Relaxed structures from a DFT study of the aqueous cleavage of the V-O bond of VO(OH)2-OVO(OH)2 (a cluster model of V2O5) by water; 3 further explicit waters, hydrolysis

They can include metastable forms and fragments. Learned potentials proposed many of the starting structures.

The reactants' complex (12 H, 11 O and 2 V atoms, singlet), relaxed in B3LYP-D4 in a continuum of water:
25
pbc="F F F"
O -2.383 0.721 2.765
V -1.319 0.458 1.615
O -1.438 -1.257 1.05
O 0.281 0.74 2.287
O -1.608 1.528 0.279
V -1.009 2.325 -1.268
O -1.928 3.608 -1.611
O -1.089 1.096 -2.612
O 0.552 2.786 -1.08
O 1.832 -1.321 -0.6
O 1.031 -2.564 1.508
O -0.479 -1.378 -1.614
O 2.087 1.092 0.327
H -2.183 -1.805 1.352
H 1.019 0.85 1.617
H -1.863 1.115 -3.199
H 0.959 -3.525 1.401
H 1.627 -1.865 0.243
H 2 -0.371 -0.283
H 0.111 -2.223 1.455
H 2.969 1.456 0.503
H -0.971 -1.399 -0.765
H 0.915 -1.31 -1.105
H -0.718 -0.512 -2.027
H 1.604 1.756 -0.238

The products' complex (12 H, 11 O and 2 V atoms, singlet), relaxed in B3LYP-D4 in a continuum of water:
25
pbc="F F F"
O -0.104 1.78 0.657
V -1.173 1.363 1.768
O -0.416 0.235 2.87
O -1.763 2.769 2.677
O -2.533 0.571 0.992
V 1.702 -1.913 0.447
O 0.147 -2.195 0.028
O 1.709 -1.031 2.055
O 2.524 -3.295 0.563
O -0.684 0.365 -3.094
O -1.957 -0.952 -1.097
O 2.451 -0.84 -0.852
O 1.17 1.21 -1.603
H 0.436 -0.244 2.604
H -1.446 3.67 2.489
H 2.404 -1.229 2.704
H -1.202 -1.465 -0.703
H -1.255 -0.117 -2.44
H -1.232 1.081 -3.45
H -2.635 -1.607 -1.326
H 0.416 0.89 -2.252
H -2.391 0.022 0.161
H 3.387 -0.945 -1.089
H 0.712 1.494 -0.763
H 1.735 0.384 -1.345
